Relaxed point defects in BiTaO4 (Pnna)

Each is one defect in a periodic cell, named by the atoms that it adds and removes. Nearby atoms may have rearranged, and its site needn't be the most stable one. Unless it was free, the lattice is the bulk crystal's, which may come from another functional.

One interstitial Co atom (Bi16CoO64Ta16, charge +3), loosely relaxed in r2SCAN:
97
Lattice="11.3192 0 0 5.6596 0 -9.9692 0 11.8009 0" pbc="T T T"
O 13.295 3.607 -9.965
O 6.492 8.239 -9.96
O 7.538 3.628 -9.852
O 16.168 3.6 -9.929
O 12.141 8.198 -9.933
O 10.833 10.633 -9.558
O 8.985 1.158 -9.535
O 14.566 1.153 -9.534
O 16.556 10.681 -9.466
Bi 12.672 11.78 -8.853
Bi 7.191 11.685 -8.776
Co 6.16 2.947 -8.727
Ta 9.28 2.944 -8.727
Ta 14.678 2.944 -8.726
Bi 7.193 6.005 -8.677
Ta 10.537 8.845 -8.731
Ta 16.244 8.845 -8.729
Bi 12.672 5.914 -8.604
O 5.238 7.011 -7.986
O 8.988 4.734 -7.924
O 14.568 4.74 -7.929
O 10.834 7.059 -7.898
O 7.538 2.265 -7.6
O 4.847 2.289 -7.529
O 13.289 2.289 -7.497
O 6.139 4.451 -7.464
O 6.486 9.454 -7.488
O 9.285 9.486 -7.455
O 12.134 9.497 -7.514
O 10.451 2.301 -7.406
O 14.99 9.464 -7.434
O 13.692 7.035 -7.057
O 11.786 4.726 -7.036
O 7.988 6.995 -6.967
Bi 4.213 5.956 -6.455
Bi 9.899 5.89 -6.344
Ta 12.03 2.959 -6.175
Ta 7.743 8.828 -6.203
Ta 13.373 8.837 -6.247
Bi 9.909 -0.001 -6.09
Ta 6.388 2.928 -6.065
Bi 4.24 11.721 -6.12
O 6.174 1.145 -5.417
O 11.795 1.141 -5.42
O 8.035 10.625 -5.399
O 13.708 10.615 -5.427
O 4.871 3.634 -5.053
O 7.732 3.645 -5
O 10.519 3.592 -4.972
O 3.653 8.145 -5.023
O 9.322 8.179 -5.013
O 12.151 8.176 -4.953
O 13.333 3.573 -4.94
O 6.494 8.186 -4.916
O 3.323 1.16 -4.59
O 5.209 10.628 -4.564
O 10.874 10.627 -4.577
O 8.97 1.166 -4.537
Bi 12.741 11.743 -3.891
Ta 3.575 2.942 -3.77
Ta 4.893 8.83 -3.758
Bi 7.093 11.726 -3.838
Ta 9.234 2.95 -3.711
Bi 12.749 5.97 -3.651
Ta 10.552 8.862 -3.733
Bi 7.084 5.95 -3.591
O 3.313 4.73 -2.96
O 8.984 4.727 -2.892
O 5.218 7.067 -2.905
O 10.869 7.064 -2.921
O 7.673 2.316 -2.552
O 12.149 9.511 -2.561
O 2.075 2.255 -2.482
O 4.861 2.301 -2.516
O 3.662 9.507 -2.472
O 6.488 9.522 -2.525
O 9.313 9.541 -2.46
O 10.535 2.251 -2.438
O 6.13 4.747 -2.069
O 11.834 4.746 -2.072
O 2.371 7.067 -2.087
O 8.047 7.074 -2.052
Ta 12.044 2.965 -1.419
Bi 4.244 5.896 -1.4
Bi 9.897 5.976 -1.363
Ta 6.374 2.934 -1.31
Ta 2.083 8.865 -1.287
Ta 7.714 8.856 -1.244
Bi 4.243 0.004 -1.145
Bi 9.876 11.733 -1.033
O 6.13 1.163 -0.455
O 2.335 10.693 -0.513
O 8.04 10.651 -0.422
O 4.797 3.583 -0.077
O 9.334 8.218 -0.051
O 0.481 1.439 -0.024
O 3.627 8.195 -0.033

One interstitial Co atom (Bi16CoO64Ta16, charge +1, atomic moments summing to 2 μB), loosely relaxed in r2SCAN:
97
Lattice="11.3192 0 0 5.6596 0 -9.9692 0 11.8009 0" pbc="T T T"
O 7.637 3.589 -9.95
O 13.301 3.589 -9.937
O 6.502 8.189 -9.94
O 12.15 8.187 -9.929
O 8.973 1.143 -9.529
O 14.615 1.133 -9.518
O 10.847 10.628 -9.55
O 16.545 10.638 -9.524
Bi 12.717 11.772 -8.852
Bi 7.125 11.727 -8.831
Co 6.037 2.926 -8.727
Ta 9.267 2.938 -8.723
Ta 14.819 2.938 -8.725
Ta 10.558 8.838 -8.728
Ta 16.241 8.837 -8.729
Bi 12.719 5.908 -8.597
Bi 7.126 5.952 -8.619
O 8.977 4.738 -7.927
O 14.618 4.747 -7.938
O 5.228 7.04 -7.923
O 10.853 7.053 -7.898
O 7.636 2.296 -7.503
O 13.297 2.295 -7.518
O 6.5 9.491 -7.508
O 12.15 9.497 -7.521
O 10.486 2.296 -7.431
O 9.309 9.489 -7.449
O 14.993 9.475 -7.445
O 4.765 2.259 -7.345
O 6.099 4.626 -7.191
O 11.8 4.738 -7.039
O 8.014 7.029 -7.007
O 13.699 7.042 -7.049
Bi 4.255 5.894 -6.404
Bi 9.911 5.878 -6.356
Ta 12.077 2.951 -6.214
Ta 7.746 8.842 -6.219
Ta 13.398 8.843 -6.25
Bi 9.913 0.002 -6.105
Ta 6.41 2.937 -6.095
Bi 4.276 11.77 -6.105
O 6.167 1.145 -5.369
O 11.795 1.15 -5.418
O 8.034 10.635 -5.407
O 13.702 10.64 -5.448
O 4.898 3.639 -4.967
O 10.514 3.603 -5.01
O 13.355 3.584 -4.954
O 7.72 3.659 -4.957
O 3.654 8.186 -5.012
O 9.318 8.186 -5.019
O 12.156 8.201 -4.962
O 6.487 8.202 -4.944
O 3.322 1.16 -4.589
O 8.957 1.169 -4.57
O 10.86 10.638 -4.559
O 5.208 10.643 -4.519
Bi 12.753 11.768 -3.895
Bi 7.103 11.742 -3.829
Ta 3.599 2.933 -3.739
Ta 9.26 2.944 -3.737
Bi 12.767 5.94 -3.652
Ta 4.908 8.833 -3.743
Ta 10.566 8.847 -3.744
Bi 7.094 5.91 -3.585
O 10.875 7.043 -2.956
O 3.298 4.714 -2.92
O 8.985 4.724 -2.899
O 5.206 7.047 -2.918
O 2.062 2.227 -2.524
O 10.558 2.236 -2.517
O 4.858 2.273 -2.476
O 7.695 2.301 -2.533
O 3.666 9.486 -2.45
O 6.498 9.487 -2.517
O 9.32 9.488 -2.46
O 12.148 9.486 -2.535
O 6.132 4.726 -2.068
O 11.822 4.732 -2.122
O 2.374 7.044 -2.072
O 8.04 7.039 -2.032
Ta 12.069 2.948 -1.382
Bi 4.251 5.881 -1.384
Bi 9.933 5.918 -1.379
Ta 6.417 2.928 -1.266
Ta 2.086 8.84 -1.268
Ta 7.74 8.84 -1.238
Bi 4.251 11.798 -1.13
Bi 9.916 11.783 -1.08
O 6.145 1.136 -0.451
O 2.359 10.646 -0.468
O 8.044 10.632 -0.421
O 0.442 1.249 -0.294
O 4.829 3.574 -0.051
O 10.43 3.613 -0.135
O 3.646 8.178 -0.026
O 9.33 8.192 -0.031

One interstitial Co atom (Bi16CoO64Ta16, charge +2, atomic moments summing to 1 μB), loosely relaxed in r2SCAN:
97
Lattice="11.3192 0 0 5.6596 0 -9.9692 0 11.8009 0" pbc="T T T"
O 13.299 3.608 -9.954
O 7.554 3.572 -9.889
O 6.485 8.213 -9.949
O 12.135 8.2 -9.937
O 14.601 1.147 -9.53
O 8.967 1.155 -9.53
O 10.84 10.638 -9.545
O 16.531 10.647 -9.51
Bi 12.704 11.772 -8.854
Bi 7.125 11.709 -8.837
Co 6.151 2.946 -8.729
Ta 9.272 2.945 -8.727
Ta 14.725 2.945 -8.727
Ta 10.544 8.845 -8.731
Ta 16.219 8.845 -8.73
Bi 12.704 5.921 -8.602
Bi 7.126 5.985 -8.616
O 8.969 4.738 -7.931
O 14.604 4.748 -7.933
O 5.213 7.046 -7.939
O 10.843 7.056 -7.908
O 7.553 2.322 -7.567
O 4.838 2.332 -7.481
O 13.295 2.289 -7.508
O 6.481 9.483 -7.497
O 9.295 9.494 -7.45
O 12.131 9.498 -7.511
O 10.457 2.299 -7.417
O 14.976 9.49 -7.442
O 6.122 4.665 -7.166
O 13.688 7.048 -7.057
O 11.791 4.729 -7.049
O 8.016 7.039 -7.005
Bi 4.246 5.919 -6.408
Bi 9.901 5.894 -6.363
Ta 12.048 2.958 -6.191
Ta 7.737 8.849 -6.217
Ta 13.379 8.833 -6.248
Ta 6.385 2.974 -6.072
Bi 4.249 11.742 -6.113
Bi 9.911 11.799 -6.101
O 11.795 1.147 -5.421
O 6.156 1.167 -5.404
O 8.033 10.638 -5.405
O 13.703 10.629 -5.435
O 4.867 3.64 -5.005
O 10.521 3.602 -4.993
O 13.342 3.578 -4.951
O 7.73 3.651 -4.967
O 3.654 8.178 -5.022
O 9.318 8.184 -5.016
O 12.151 8.183 -4.951
O 6.494 8.189 -4.93
O 3.323 1.159 -4.587
O 8.959 1.175 -4.563
O 5.208 10.635 -4.56
O 10.864 10.634 -4.567
Bi 12.741 11.744 -3.89
Bi 7.088 11.76 -3.852
Ta 4.897 8.838 -3.751
Ta 3.579 2.93 -3.747
Ta 9.238 2.959 -3.737
Ta 10.556 8.852 -3.74
Bi 7.084 5.949 -3.593
Bi 12.748 5.935 -3.635
O 3.301 4.72 -2.932
O 8.984 4.731 -2.9
O 5.208 7.06 -2.915
O 10.871 7.058 -2.923
O 2.074 2.245 -2.516
O 10.529 2.246 -2.485
O 4.864 2.288 -2.496
O 7.682 2.312 -2.54
O 3.658 9.498 -2.467
O 6.486 9.516 -2.526
O 9.313 9.504 -2.46
O 12.148 9.51 -2.547
O 6.13 4.74 -2.071
O 11.814 4.722 -2.088
O 2.368 7.052 -2.077
O 8.039 7.06 -2.043
Ta 12.043 2.919 -1.414
Bi 4.248 5.894 -1.39
Bi 9.905 5.951 -1.374
Ta 6.391 2.934 -1.294
Ta 2.077 8.846 -1.274
Ta 7.719 8.861 -1.244
Bi 4.244 11.798 -1.127
Bi 9.911 11.772 -1.079
O 2.363 10.65 -0.474
O 6.135 1.159 -0.443
O 8.035 10.641 -0.422
O 0.463 1.225 -0.32
O 4.801 3.586 -0.069
O 10.5 3.559 -0.009
O 3.635 8.189 -0.033
O 9.316 8.194 -0.039

One interstitial Co atom (Bi16CoO64Ta16, charge +4, atomic moments summing to 1 μB), loosely relaxed in r2SCAN:
97
Lattice="11.3192 0 0 5.6596 0 -9.9692 0 11.8009 0" pbc="T T T"
O 6.492 8.237 -9.957
O 16.215 3.597 -9.868
O 12.133 8.198 -9.937
O 7.523 3.617 -9.839
O 10.829 10.636 -9.554
O 8.985 1.169 -9.536
O 14.565 1.16 -9.541
O 16.558 10.685 -9.465
Bi 12.659 11.772 -8.85
Bi 7.201 11.655 -8.766
Co 6.18 2.946 -8.729
Ta 9.308 2.945 -8.728
Ta 14.595 2.945 -8.726
Bi 7.203 6.04 -8.688
Ta 10.531 8.844 -8.731
Ta 16.239 8.845 -8.728
Bi 12.661 5.921 -8.604
O 5.24 7.008 -7.984
O 8.987 4.725 -7.926
O 14.569 4.732 -7.92
O 10.833 7.057 -7.899
O 4.894 2.294 -7.592
O 7.523 2.274 -7.616
O 13.306 2.274 -7.472
O 6.164 4.433 -7.474
O 6.488 9.459 -7.49
O 9.28 9.486 -7.453
O 12.13 9.498 -7.512
O 10.464 2.292 -7.407
O 14.991 9.466 -7.428
O 13.686 7.038 -7.06
O 11.788 4.715 -7.041
O 7.99 6.995 -6.965
Bi 4.194 5.98 -6.443
Bi 9.899 5.886 -6.347
Ta 7.743 8.833 -6.198
Ta 13.362 8.836 -6.245
Ta 12.012 2.964 -6.147
Bi 4.226 11.704 -6.124
Bi 9.916 11.798 -6.085
Ta 6.386 2.942 -6.035
O 11.797 1.142 -5.409
O 6.184 1.154 -5.436
O 8.039 10.625 -5.396
O 13.713 10.607 -5.422
O 4.864 3.635 -5.071
O 10.523 3.593 -4.962
O 7.742 3.657 -4.998
O 3.654 8.13 -5.029
O 9.317 8.175 -5.006
O 13.333 3.576 -4.935
O 6.492 8.184 -4.917
O 12.15 8.168 -4.945
O 3.327 1.161 -4.593
O 5.209 10.627 -4.577
O 10.879 10.622 -4.574
O 8.974 1.171 -4.536
Bi 12.743 11.728 -3.886
Ta 3.567 2.94 -3.782
Ta 4.888 8.83 -3.763
Bi 7.087 11.721 -3.84
Ta 9.225 2.951 -3.704
Ta 10.547 8.861 -3.729
Bi 7.085 5.965 -3.597
Bi 12.746 5.976 -3.644
O 3.317 4.725 -2.963
O 8.988 4.727 -2.889
O 5.224 7.072 -2.908
O 10.87 7.066 -2.907
O 7.672 2.313 -2.559
O 12.145 9.514 -2.56
O 2.085 2.244 -2.487
O 4.865 2.301 -2.526
O 3.658 9.506 -2.477
O 6.485 9.531 -2.532
O 9.312 9.552 -2.453
O 10.526 2.249 -2.422
O 6.133 4.746 -2.082
O 11.842 4.736 -2.054
O 2.373 7.065 -2.086
O 8.05 7.081 -2.055
Ta 12.043 2.951 -1.453
Bi 4.25 5.895 -1.408
Bi 9.885 5.991 -1.36
Ta 6.356 2.928 -1.339
Ta 2.082 8.862 -1.292
Ta 7.702 8.858 -1.246
Bi 4.243 0.004 -1.142
Bi 9.856 11.711 -1.04
O 6.131 1.173 -0.451
O 2.336 10.694 -0.515
O 8.032 10.65 -0.418
O 4.812 3.593 -0.077
O 9.33 8.22 -0.051
O 0.501 1.458 -0.014
O 7.655 3.621 -0.024
O 3.618 8.195 -0.029

One interstitial Zn atom (Bi16O64Ta16Zn, charge +2), loosely relaxed in r2SCAN:
97
Lattice="11.3192 0 0 5.6596 0 -9.9692 0 11.8009 0" pbc="T T T"
O 13.287 3.601 -9.954
O 9.223 8.122 -9.867
O 6.499 8.226 -9.904
O 12.089 8.201 -9.944
O 14.936 8.204 -9.946
O 14.594 1.123 -9.522
O 8.959 1.167 -9.512
O 10.819 10.628 -9.548
O 16.516 10.651 -9.548
Bi 7.087 11.798 -8.86
Bi 12.671 11.741 -8.845
Ta 14.702 2.904 -8.724
Ta 9.281 2.981 -8.725
Zn 6.156 3.486 -8.693
Bi 7.202 6.289 -8.703
Ta 10.532 8.851 -8.695
Ta 16.198 8.892 -8.723
Bi 12.731 5.957 -8.585
O 9.02 4.796 -7.994
O 14.642 4.765 -7.972
O 5.261 7.091 -7.938
O 10.89 7.1 -7.84
O 10.497 2.334 -7.45
O 13.304 2.309 -7.492
O 4.852 2.388 -7.514
O 7.597 2.4 -7.547
O 6.483 9.544 -7.485
O 12.157 9.535 -7.531
O 9.326 9.549 -7.388
O 14.996 9.536 -7.407
O 6.186 4.743 -7.158
O 13.729 7.086 -7.064
O 11.812 4.764 -7.03
O 8.065 7.129 -7.012
Bi 4.308 5.89 -6.434
Bi 9.91 5.881 -6.363
Ta 12.041 2.984 -6.179
Ta 13.374 8.846 -6.235
Ta 7.726 8.919 -6.195
Ta 6.414 2.955 -6.068
Bi 4.241 11.729 -6.118
Bi 9.904 11.797 -6.082
O 13.682 10.665 -5.456
O 6.151 1.181 -5.387
O 11.781 1.179 -5.402
O 8.021 10.675 -5.365
O 4.858 3.664 -5.053
O 10.49 3.619 -5.023
O 3.613 8.242 -4.97
O 6.457 8.22 -4.951
O 9.271 8.213 -4.961
O 12.117 8.222 -4.968
O 13.337 3.617 -4.95
O 7.697 3.681 -4.931
O 3.308 1.183 -4.627
O 8.921 1.198 -4.581
O 5.172 10.666 -4.51
O 10.843 10.657 -4.522
Bi 12.745 11.788 -3.895
Ta 3.597 2.942 -3.78
Bi 7.062 11.789 -3.81
Ta 9.238 2.949 -3.732
Ta 4.913 8.833 -3.738
Ta 10.541 8.849 -3.72
Bi 7.108 5.943 -3.59
Bi 12.769 5.946 -3.617
O 3.307 4.711 -2.925
O 8.976 4.726 -2.891
O 5.207 7.051 -2.923
O 10.874 7.055 -2.926
O 2.067 2.231 -2.583
O 10.541 2.225 -2.538
O 4.876 2.28 -2.537
O 7.694 2.295 -2.533
O 6.511 9.514 -2.536
O 12.158 9.49 -2.519
O 3.7 9.46 -2.373
O 9.331 9.499 -2.404
O 6.14 4.722 -2.099
O 11.787 4.697 -2.144
O 2.358 7.032 -2.007
O 8.041 7.042 -2.008
Ta 12.068 2.886 -1.437
Bi 4.27 5.859 -1.389
Bi 9.935 5.892 -1.374
Ta 6.39 2.924 -1.291
Ta 2.103 8.871 -1.275
Ta 7.712 8.841 -1.229
Bi 4.226 0.012 -1.112
Bi 9.875 11.768 -1.115
O 6.123 1.142 -0.46
O 0.475 1.173 -0.448
O 2.365 10.644 -0.421
O 8.007 10.627 -0.408
O 10.437 3.548 -0.103
O 4.807 3.579 -0.107
O 1.963 3.573 -0.043

One interstitial Zn atom (Bi16O64Ta16Zn), relaxed in r2SCAN:
97
Lattice="11.3192 0 0 5.6596 0 -9.9692 0 11.8009 0" pbc="T T T"
O 10.539 3.646 -9.955
O 13.349 3.586 -9.928
O 16.186 3.576 -9.884
O 6.572 8.178 -9.902
O 12.206 8.197 -9.902
O 8.999 1.138 -9.521
O 14.651 1.121 -9.529
O 16.531 10.622 -9.542
O 10.899 10.659 -9.543
Bi 7.702 6.116 -9.202
Bi 7.09 11.774 -8.852
Bi 12.748 11.715 -8.844
Ta 9.265 2.932 -8.687
Zn 5.418 5.115 -8.674
Ta 16.219 8.803 -8.699
Ta 10.591 8.866 -8.747
Ta 14.807 2.845 -8.648
Bi 12.733 5.888 -8.578
O 10.814 7.032 -7.976
O 14.729 4.788 -7.944
O 8.955 4.669 -7.841
O 4.968 7.111 -7.775
O 7.635 2.3 -7.546
O 13.316 2.314 -7.479
O 6.456 9.502 -7.533
O 9.328 9.535 -7.485
O 12.119 9.533 -7.494
O 14.895 9.531 -7.535
O 4.794 2.289 -7.377
O 10.517 2.285 -7.418
O 8.063 7.091 -7.204
O 11.812 4.746 -7.007
O 13.584 7.041 -6.994
O 5.978 4.738 -6.818
Bi 9.865 5.924 -6.385
Ta 7.744 8.81 -6.315
Ta 6.42 2.979 -6.214
Bi 4.121 5.999 -6.176
Ta 13.391 8.884 -6.236
Bi 4.268 0.039 -6.081
Ta 12.039 2.969 -6.148
Bi 9.917 11.777 -6.132
O 8.046 10.625 -5.481
O 6.154 1.129 -5.424
O 11.82 1.144 -5.406
O 13.69 10.642 -5.404
O 3.694 8.198 -5.126
O 9.318 8.161 -5.071
O 10.523 3.569 -4.973
O 6.516 8.198 -5.004
O 7.704 3.583 -4.946
O 13.366 3.576 -4.923
O 12.161 8.229 -4.925
O 4.895 3.466 -4.845
O 8.989 1.13 -4.555
O 5.228 10.617 -4.591
O 10.846 10.629 -4.576
O 3.323 1.114 -4.479
Bi 12.748 0.003 -3.851
Bi 7.115 11.756 -3.914
Ta 4.936 8.837 -3.786
Ta 10.547 8.847 -3.79
Ta 3.58 2.925 -3.657
Ta 9.228 2.913 -3.696
Bi 7.105 5.842 -3.692
Bi 12.733 5.887 -3.554
O 5.171 6.99 -3.12
O 8.974 4.73 -2.957
O 10.844 7.055 -2.937
O 3.274 4.703 -2.82
O 3.595 9.464 -2.578
O 1.945 2.221 -2.523
O 7.656 2.271 -2.524
O 6.431 9.431 -2.511
O 9.261 9.493 -2.531
O 12.063 9.511 -2.492
O 10.47 2.302 -2.398
O 4.774 2.243 -2.312
O 6.174 4.675 -2.142
O 7.971 7.032 -2.097
O 11.777 4.739 -2.015
O 2.367 7.067 -2.048
Bi 4.344 5.926 -1.395
Bi 9.873 5.933 -1.404
Ta 7.754 8.82 -1.273
Ta 2.083 8.916 -1.307
Ta 0.759 2.927 -1.219
Ta 6.413 2.943 -1.224
Bi 4.3 0.058 -1.124
Bi 9.936 11.753 -1.112
O 8.033 10.623 -0.461
O 2.358 10.686 -0.496
O 6.168 1.148 -0.395
O 0.467 1.154 -0.392
O 9.381 8.174 -0.124
O 3.718 8.333 -0.115
O 2.082 3.575 -0.025

One interstitial Zn atom (Bi16O64Ta16Zn, charge +1, atomic moments summing to 0.8 μB), loosely relaxed in r2SCAN:
97
Lattice="11.3192 0 0 5.6596 0 -9.9692 0 11.8009 0" pbc="T T T"
O 7.602 3.551 -9.962
O 13.283 3.605 -9.92
O 6.531 8.245 -9.934
O 12.126 8.212 -9.931
O 14.597 1.131 -9.519
O 8.96 1.173 -9.519
O 10.841 10.667 -9.53
O 16.516 10.652 -9.55
Bi 7.445 6.335 -9.022
Bi 7.063 0.001 -8.859
Bi 12.698 11.744 -8.83
Ta 14.734 2.899 -8.682
Ta 9.272 2.968 -8.702
Zn 6.119 3.92 -8.682
Ta 10.567 8.878 -8.71
Ta 16.203 8.863 -8.707
Bi 12.727 5.919 -8.582
O 9.003 4.757 -7.96
O 14.66 4.774 -7.966
O 5.236 7.132 -7.914
O 10.842 7.076 -7.905
O 13.326 2.31 -7.454
O 4.882 2.412 -7.52
O 7.622 2.4 -7.52
O 12.151 9.543 -7.519
O 6.487 9.574 -7.514
O 10.516 2.321 -7.45
O 9.333 9.544 -7.407
O 14.972 9.547 -7.432
O 8.042 7.125 -7.113
O 13.697 7.092 -7.084
O 11.814 4.764 -7.001
O 6.146 4.721 -6.936
Bi 4.326 5.943 -6.423
Bi 9.866 5.909 -6.386
Ta 7.723 8.871 -6.259
Ta 12.033 2.98 -6.154
Ta 13.377 8.84 -6.235
Ta 6.424 2.942 -6.09
Bi 4.227 11.755 -6.102
Bi 9.889 11.782 -6.101
O 6.132 1.13 -5.41
O 11.777 1.159 -5.408
O 8.029 10.635 -5.389
O 13.678 10.644 -5.428
O 4.852 3.559 -4.967
O 10.481 3.593 -5.007
O 3.625 8.212 -5.018
O 6.457 8.196 -4.996
O 9.267 8.167 -4.999
O 12.113 8.198 -4.976
O 7.685 3.636 -4.879
O 13.318 3.58 -4.896
O 3.302 1.143 -4.555
O 8.928 1.166 -4.565
O 5.19 10.628 -4.564
O 10.833 10.625 -4.562
Bi 12.726 11.778 -3.88
Ta 4.925 8.811 -3.773
Ta 10.528 8.827 -3.752
Bi 7.062 11.752 -3.848
Ta 3.589 2.924 -3.724
Ta 9.222 2.932 -3.715
Bi 7.125 5.905 -3.603
Bi 12.763 5.922 -3.594
O 5.201 7.03 -2.973
O 3.288 4.694 -2.858
O 8.987 4.712 -2.875
O 10.866 7.051 -2.917
O 6.493 9.477 -2.55
O 12.128 9.504 -2.551
O 2.04 2.196 -2.527
O 10.529 2.23 -2.506
O 7.692 2.276 -2.494
O 3.662 9.491 -2.476
O 9.306 9.495 -2.453
O 4.841 2.249 -2.446
O 6.148 4.702 -2.112
O 11.792 4.703 -2.093
O 8.023 7.029 -2.012
O 2.363 7.056 -2.016
Ta 12.053 2.868 -1.382
Bi 4.288 5.88 -1.367
Ta 6.397 2.935 -1.258
Bi 9.938 5.888 -1.344
Ta 2.116 8.932 -1.327
Ta 7.727 8.832 -1.245
Bi 4.253 0.057 -1.112
Bi 9.871 11.766 -1.11
O 2.339 10.695 -0.473
O 0.443 1.161 -0.433
O 6.125 1.162 -0.407
O 7.996 10.634 -0.428
O 4.802 3.615 -0.082
O 10.435 3.559 -0.076
O 9.306 8.217 -0.024
O 3.638 8.28 -0.009

One interstitial Ag atom (AgBi16O64Ta16, charge +1), loosely relaxed in r2SCAN:
97
Lattice="11.3192 0 0 5.6596 0 -9.9692 0 11.8009 0" pbc="T T T"
O 13.251 3.596 -9.875
O 14.891 8.165 -9.909
O 9.128 8.104 -9.746
O 8.98 1.13 -9.478
O 14.578 1.082 -9.465
O 10.806 10.613 -9.547
O 16.487 10.637 -9.543
Bi 7.065 0.011 -8.864
Ag 6.081 4.291 -8.854
Bi 7.467 6.602 -8.893
Bi 12.676 11.747 -8.823
Ta 14.81 2.894 -8.717
Ta 9.276 2.991 -8.733
Ta 10.575 8.862 -8.663
Ta 16.179 8.871 -8.718
Bi 12.789 5.931 -8.577
O 9.091 4.823 -8.038
O 14.718 4.775 -7.965
O 5.339 7.095 -7.966
O 10.915 7.091 -7.852
O 10.57 2.348 -7.515
O 13.371 2.317 -7.455
O 4.9 2.387 -7.52
O 7.713 2.423 -7.491
O 6.531 9.528 -7.543
O 12.172 9.52 -7.549
O 15.016 9.518 -7.38
O 9.374 9.559 -7.339
O 13.745 7.107 -7.072
O 11.868 4.777 -7.008
O 8.129 7.165 -7.003
O 6.25 4.843 -6.792
Bi 4.375 5.942 -6.401
Bi 9.949 5.853 -6.373
Ta 6.436 2.988 -6.169
Ta 12.072 2.967 -6.198
Ta 13.376 8.841 -6.205
Ta 7.73 8.93 -6.199
Bi 4.233 11.76 -6.114
Bi 9.879 11.795 -6.1
O 13.648 10.661 -5.456
O 6.11 1.165 -5.43
O 11.766 1.161 -5.44
O 7.987 10.685 -5.376
O 10.455 3.602 -5.086
O 4.803 3.587 -5.036
O 6.413 8.201 -5.019
O 12.071 8.203 -5.001
O 13.297 3.59 -4.885
O 3.576 8.245 -4.934
O 9.215 8.216 -4.902
O 7.641 3.584 -4.832
O 3.287 1.146 -4.6
O 8.896 1.173 -4.588
O 5.146 10.644 -4.52
O 10.798 10.644 -4.535
Bi 12.711 0.023 -3.893
Bi 7.025 0.056 -3.847
Ta 3.608 2.907 -3.757
Ta 4.95 8.812 -3.755
Ta 9.265 2.917 -3.743
Ta 10.531 8.841 -3.723
Bi 7.151 5.873 -3.644
Bi 12.796 5.903 -3.569
O 5.22 6.999 -2.991
O 3.313 4.678 -2.876
O 9.015 4.721 -2.931
O 10.892 7.054 -2.909
O 2.051 2.161 -2.572
O 10.618 2.159 -2.645
O 6.542 9.467 -2.581
O 12.201 9.504 -2.592
O 4.904 2.234 -2.522
O 7.777 2.264 -2.443
O 3.76 9.418 -2.331
O 9.37 9.481 -2.35
O 6.187 4.685 -2.131
O 11.793 4.678 -2.11
O 2.38 7.021 -1.955
O 8.038 7.018 -2.029
Ta 12.08 2.844 -1.387
Bi 4.358 5.807 -1.407
Bi 9.932 5.87 -1.384
Ta 2.122 8.913 -1.341
Ta 6.432 2.91 -1.248
Ta 7.713 8.811 -1.239
Bi 4.234 0.044 -1.104
Bi 9.835 11.765 -1.1
O 0.447 1.128 -0.459
O 6.127 1.123 -0.44
O 2.346 10.649 -0.435
O 7.974 10.6 -0.394
O 10.29 3.424 -0.283
O 2.085 3.472 -0.137
O 4.823 3.585 -0.141
O 6.373 8.192 -0.027
O 0.795 8.276 -0.026

One interstitial Ag atom (AgBi16O64Ta16, charge +3), loosely relaxed in r2SCAN:
97
Lattice="11.3192 0 0 5.6596 0 -9.9692 0 11.8009 0" pbc="T T T"
O 6.496 8.153 -9.92
O 12.14 8.167 -9.92
O 10.865 10.615 -9.575
O 16.531 10.606 -9.579
O 8.985 1.144 -9.478
O 14.647 1.124 -9.478
Bi 7.086 11.63 -8.876
Bi 12.697 11.722 -8.839
Ag 6.224 2.938 -8.724
Ta 9.338 2.943 -8.727
Ta 14.574 2.949 -8.729
Ta 10.529 8.847 -8.735
Ta 16.196 8.845 -8.73
Bi 12.688 5.974 -8.623
Bi 7.083 6.055 -8.574
O 8.975 4.744 -7.979
O 14.648 4.768 -7.986
O 5.21 7.089 -7.87
O 10.857 7.074 -7.89
O 13.287 2.292 -7.48
O 6.491 9.541 -7.536
O 9.295 9.539 -7.472
O 12.126 9.525 -7.522
O 14.961 9.521 -7.468
O 10.498 2.302 -7.407
O 4.812 2.429 -7.418
O 7.626 2.395 -7.441
O 8.059 7.104 -7.057
O 13.674 7.079 -7.086
O 11.798 4.741 -7.048
O 6.172 4.808 -6.949
Bi 4.211 5.937 -6.372
Bi 9.893 5.896 -6.386
Ta 13.369 8.85 -6.254
Ta 7.733 8.887 -6.226
Bi 9.928 0.002 -6.1
Ta 12.021 2.991 -6.143
Bi 4.267 11.746 -6.118
Ta 6.37 3.065 -5.958
O 13.709 10.656 -5.474
O 11.798 1.183 -5.375
O 8.028 10.678 -5.436
O 6.134 1.238 -5.35
O 3.653 8.198 -5.05
O 10.521 3.638 -4.982
O 13.367 3.619 -4.961
O 6.482 8.221 -4.969
O 9.306 8.221 -5.028
O 12.146 8.215 -4.951
O 4.873 3.717 -4.928
O 7.73 3.719 -4.887
O 3.331 1.186 -4.633
O 8.928 1.22 -4.622
O 5.204 10.656 -4.542
O 10.853 10.656 -4.529
Bi 12.762 11.732 -3.893
Bi 7.095 11.777 -3.859
Ta 3.561 2.932 -3.752
Ta 4.889 8.841 -3.757
Ta 9.223 2.967 -3.733
Ta 10.55 8.852 -3.739
Bi 12.745 5.916 -3.628
Bi 7.1 5.957 -3.59
O 5.194 7.039 -2.958
O 3.263 4.676 -2.873
O 10.858 7.038 -2.944
O 8.988 4.703 -2.848
O 2.059 2.182 -2.609
O 10.519 2.175 -2.545
O 4.847 2.259 -2.491
O 7.694 2.273 -2.544
O 3.637 9.47 -2.474
O 6.473 9.477 -2.522
O 9.301 9.48 -2.45
O 12.129 9.482 -2.51
O 6.13 4.707 -2.114
O 11.794 4.655 -2.131
O 2.362 7.017 -2.059
O 8.04 7.028 -2.003
Ta 12.026 2.829 -1.526
Bi 4.258 5.898 -1.393
Bi 9.918 5.961 -1.363
Ta 6.361 2.9 -1.349
Ta 2.07 8.807 -1.267
Ta 7.711 8.846 -1.239
Bi 4.24 11.798 -1.107
Bi 9.883 11.761 -1.115
O 0.52 1.078 -0.539
O 6.147 1.146 -0.446
O 2.406 10.585 -0.428
O 8.027 10.606 -0.396
O 10.477 3.456 -0.063
O 4.85 3.585 -0.064
O 1.968 3.487 -0.04
O 7.637 3.6 -0.019
O 3.644 8.147 -0.033
O 9.316 8.158 -0.032
